Relaxed structures: I41/amd Sn(100) on Cmcm CaAg(111)

4 cells of Sn(100) on 2 of CaAg(111), with [001] along [10-1]; the film is strained by +1.1% and −4.4% in the plane and +1.3% along its normal. The learned potential PET-MAD placed the film on the substrate, for up to three pairs of terminations. DFT then relaxed up to 6 Å on each side of the interface, with the rest of the substrate held and the rest of the film rigid, and the same atoms of each slab alone.

The interface (16 Ag, 16 Ca and 32 Sn atoms), relaxed in r2SCAN+rVV10:
64
Lattice="1.3243 6.0107 0 -11.9577 0 0 0 0 34.56" pbc="T T F"
Ag -8.805 2.892 6.95
Ag -2.826 2.892 6.95
Ca -10.175 0.037 7.069
Ca -4.197 0.037 7.069
Ca -5.811 3.577 7.65
Ca 0.168 3.577 7.65
Ag -7.182 0.748 7.818
Ag -1.203 0.748 7.818
Ag -7.446 5.327 9.728
Ag -1.468 5.327 9.728
Ca -8.819 2.489 9.94
Ca -2.841 2.489 9.94
Ca -11.781 0.023 10.551
Ca -5.802 0.023 10.551
Ag -5.837 3.192 10.762
Ag 0.141 3.192 10.762
Ag -7.421 1.755 12.669
Ag -1.432 1.757 12.668
Ca -7.493 4.915 12.846
Ca -1.498 4.917 12.845
Ca -10.435 2.405 13.532
Ca -4.467 2.423 13.505
Ag -4.574 5.601 13.65
Ag -10.562 5.586 13.653
Ag -0.085 4.109 15.62
Ag -6.088 4.167 15.601
Ca -7.405 1.332 15.92
Ca -1.438 1.314 15.869
Ca -9.121 4.898 16.292
Ca -3.095 4.906 16.258
Ag -4.384 2.055 16.55
Ag -10.351 1.953 16.623
Sn -5.357 4.315 18.544
Sn 0.472 3.667 18.598
Sn -2.553 2.62 18.744
Sn -8.961 0.402 18.815
Sn -0.085 0.569 18.789
Sn -5.829 1.23 18.862
Sn -8.264 3.339 18.866
Sn -1.845 5.628 19.032
Sn -0.026 0.546 21.731
Sn -2.687 2.032 21.691
Sn 0.646 3.529 21.683
Sn -5.059 4.785 21.666
Sn -8.983 0.374 21.77
Sn -5.702 1.794 21.764
Sn -8.324 3.383 21.776
Sn -2.021 4.998 21.849
Sn -8.83 1.181 24.712
Sn -5.814 1.188 24.707
Sn -2.52 2.684 24.712
Sn 0.496 2.691 24.707
Sn -8.168 4.186 24.712
Sn -5.151 4.194 24.707
Sn -1.858 5.689 24.712
Sn 1.159 5.697 24.707
Sn -0.055 0.409 27.625
Sn -8.969 0.47 27.634
Sn -5.702 1.912 27.625
Sn -2.659 1.973 27.634
Sn 0.607 3.415 27.625
Sn -8.306 3.476 27.634
Sn -5.04 4.918 27.625
Sn -1.996 4.978 27.634

The slab of Cmcm CaAg(111) alone (16 Ag and 16 Ca atoms), relaxed in r2SCAN+rVV10:
32
Lattice="1.3243 6.0107 0 -11.9577 0 0 0 0 23.04" pbc="T T F"
Ag -8.805 2.892 6.758
Ag -2.826 2.892 6.758
Ca -10.175 0.037 6.878
Ca -4.197 0.037 6.878
Ca -5.811 3.577 7.459
Ca 0.168 3.577 7.459
Ag -7.182 0.748 7.627
Ag -1.203 0.748 7.627
Ag -7.446 5.327 9.537
Ag -1.468 5.327 9.537
Ca -8.819 2.489 9.748
Ca -2.841 2.489 9.748
Ca -11.781 0.023 10.359
Ca -5.802 0.023 10.359
Ag -5.837 3.192 10.571
Ag 0.141 3.192 10.571
Ag -7.402 1.753 12.466
Ag -1.423 1.756 12.468
Ca -7.478 4.917 12.672
Ca -1.5 4.918 12.671
Ca -10.43 2.455 13.301
Ca -4.452 2.455 13.303
Ag -10.497 5.633 13.518
Ag -4.518 5.631 13.519
Ag -6.097 4.203 15.396
Ag -0.118 4.203 15.394
Ca -7.481 1.385 15.569
Ca -1.502 1.385 15.57
Ca -9.097 4.918 16.197
Ca -3.118 4.919 16.196
Ag -10.466 2.066 16.265
Ag -4.487 2.066 16.268

The strained slab of I41/amd Sn(100) alone (32 Sn atoms), relaxed in r2SCAN+rVV10:
32
Lattice="1.3243 6.0107 0 -11.9577 0 0 0 0 22.4" pbc="T T F"
Sn -3.121 0.038 6.937
Sn -5.899 0.973 6.873
Sn -8.765 1.552 6.944
Sn 0.406 2.456 6.885
Sn -2.459 3.043 6.936
Sn -5.237 3.978 6.873
Sn -8.102 4.558 6.944
Sn 1.068 5.462 6.885
Sn -9.02 0.37 9.721
Sn -0.03 0.528 9.694
Sn -2.709 1.883 9.717
Sn -5.679 2.016 9.69
Sn -8.357 3.375 9.721
Sn 0.632 3.533 9.694
Sn -2.047 4.888 9.717
Sn -5.017 5.022 9.69
Sn -8.851 1.209 12.671
Sn -5.834 1.216 12.666
Sn -2.541 2.712 12.671
Sn 0.476 2.719 12.666
Sn -8.189 4.214 12.671
Sn -5.172 4.222 12.666
Sn -1.879 5.717 12.671
Sn 1.138 5.724 12.666
Sn -0.075 0.437 15.585
Sn -8.989 0.498 15.593
Sn -5.723 1.94 15.585
Sn -2.679 2.001 15.593
Sn 0.587 3.443 15.585
Sn -8.327 3.503 15.593
Sn -5.061 4.945 15.585
Sn -2.017 5.006 15.593
